Relaxed structures: R-3m KYS2(0001) on R-3m RbLuSe2(0001)

2 cells of KYS2(0001) on 2 of RbLuSe2(0001), with [11-20] along [11-20]; the film is strained by +2.1% and +2.1% in the plane and −1.4% along its normal. The learned potential PET-MAD placed the film on the substrate, for up to three pairs of terminations. DFT then relaxed up to 6 Å on each side of the interface, with the rest of the substrate held and the rest of the film rigid, and the same atoms of each slab alone.

The interface (6 K, 6 Lu, 6 Rb, 12 S, 12 Se and 6 Y atoms), relaxed in r2SCAN+rVV10:
48
Lattice="-2.0555 3.5602 0 -6.1664 -3.5602 0 0 0 57.6" pbc="T T F"
Rb -4.135 -0.015 6.535
Se -6.185 -1.194 8.667
Se -2.044 -1.177 8.664
Lu -4.134 -2.383 10.207
Lu -2.043 1.195 10.2
Se -4.108 0.005 11.749
Se -0.006 -0.001 11.753
Rb -6.166 -1.187 14.109
Rb -2.056 -1.187 14.109
Se -4.111 -2.374 16.529
Se -2.055 1.187 16.529
Lu -4.111 0 18.054
Lu 0 0 18.054
Se -6.166 -1.187 19.579
Se -2.056 -1.187 19.579
Rb -4.111 -2.374 21.998
Rb -2.055 1.187 21.998
Se -4.109 0.004 24.418
Se -0.013 -0.004 24.405
Lu -6.174 -1.188 25.925
Lu -2.059 -1.185 25.945
Se -4.134 -2.383 27.439
Se -2.045 1.197 27.468
Rb -4.122 -0.003 29.782
K -0.014 0.001 29.791
S -6.2 -1.198 31.999
S -2.057 -1.18 32.028
Y -4.131 -2.377 33.459
Y -2.07 1.186 33.472
S -4.135 -0.006 34.911
S -0.011 0.002 34.922
K -6.185 -1.188 37.047
K -2.074 -1.188 37.047
S -4.13 -2.376 39.181
S -2.075 1.184 39.181
Y -4.129 -0.001 40.634
Y -0.018 -0.001 40.634
S -6.184 -1.189 42.087
S -2.074 -1.188 42.087
K -4.129 -2.375 44.219
K -2.074 1.185 44.219
S -4.113 0.008 46.335
S -0.038 -0.013 46.337
Y -6.165 -1.178 47.758
Y -2.096 -1.204 47.822
S -4.142 -2.381 49.216
S -2.057 1.195 49.262
K -6.156 -3.549 51.07

The strained slab of R-3m KYS2(0001) alone (6 K, 12 S and 6 Y atoms), relaxed in r2SCAN+rVV10:
24
Lattice="-2.0555 3.5602 0 -6.1664 -3.5602 0 0 0 34.56" pbc="T T F"
K -0.052 -0.017 6.863
S -6.205 -1.195 8.64
S -2.07 -1.181 8.686
Y -4.111 -2.36 10.085
Y -2.103 1.173 10.141
S -4.154 -0.011 11.564
S -0.008 0.01 11.566
K -6.192 -1.187 13.694
K -2.081 -1.187 13.694
S -4.138 -2.375 15.828
S -2.082 1.185 15.828
Y -4.136 0 17.28
Y -0.025 0 17.28
S -6.192 -1.187 18.734
S -2.081 -1.187 18.734
K -4.137 -2.374 20.866
K -2.081 1.186 20.866
S -4.12 0.009 22.982
S -0.046 -0.012 22.983
Y -6.172 -1.177 24.405
Y -2.104 -1.203 24.469
S -4.149 -2.38 25.863
S -2.064 1.196 25.909
K -6.164 -3.548 27.717
